Relaxed crystal structures

RbCaAsO4 (Cmcm), relaxed in r2SCAN:
{"group": "Cmcm", "cell": {"a": 5.822, "b": 9.82, "c": 7.713}, "sites": [["Rb", "4c", 0, 0.3225, 0.25], ["Ca", "4a", 0, 0, 0], ["As", "4c", 0, 0.6714, 0.25], ["O", "8f", 0, 0.2238, 0.578], ["O", "8g", 0.2385, 0.5685, 0.25]]}

Ca2Sc2CAs2 (I4/mmm), relaxed in r2SCAN:
{"group": "I4/mmm", "cell": {"a": 4.413, "c": 15.066}, "sites": [["Sc", "4c", 0, 0.5, 0], ["Ca", "4e", 0, 0, 0.1685], ["As", "4e", 0, 0, 0.3702], ["C", "2a", 0, 0, 0]]}

Be5As2Se2 (P-4m2), relaxed in r2SCAN:
{"group": "P-4m2", "cell": {"a": 3.68, "c": 10.517}, "sites": [["Be", "1a", 0, 0, 0], ["Be", "1b", 0.5, 0.5, 0], ["Be", "2e", 0, 0, 0.2579], ["Be", "1c", 0.5, 0.5, 0.5], ["As", "2g", 0, 0.5, 0.1287], ["Se", "2g", 0, 0.5, 0.6219]]}

Be8SiAs4 (I4/m), relaxed in r2SCAN:
{"group": "I4/m", "cell": {"a": 8.489, "c": 5.211}, "sites": [["Si", "2a", 0, 0, 0], ["As", "8h", 0.2034, 0.3937, 0], ["Be", "16i", 0.0963, 0.2015, 0.2559]]}

Be8SiAs4 (I-4m2), relaxed in r2SCAN:
{"group": "I-4m2", "cell": {"a": 3.711, "c": 26.765}, "sites": [["Si", "2a", 0, 0, 0], ["As", "4e", 0, 0, 0.1996], ["As", "4e", 0, 0, 0.3998], ["Be", "4f", 0, 0.5, 0.0483], ["Be", "4f", 0, 0.5, 0.9488], ["Be", "4f", 0, 0.5, 0.1497], ["Be", "2c", 0, 0.5, 0.25], ["Be", "2d", 0, 0.5, 0.75]]}

Be3AsP (I212121), relaxed in r2SCAN:
{"group": "I2_12_12_1", "cell": {"a": 5.206, "b": 5.214, "c": 10.272}, "sites": [["As", "4a", 0.2478, 0, 0.25], ["P", "4b", 0.25, 0.4932, 0], ["Be", "4c", 0, 0.25, 0.12], ["Be", "4c", 0, 0.25, 0.6216], ["Be", "4c", 0, 0.25, 0.8785]]}
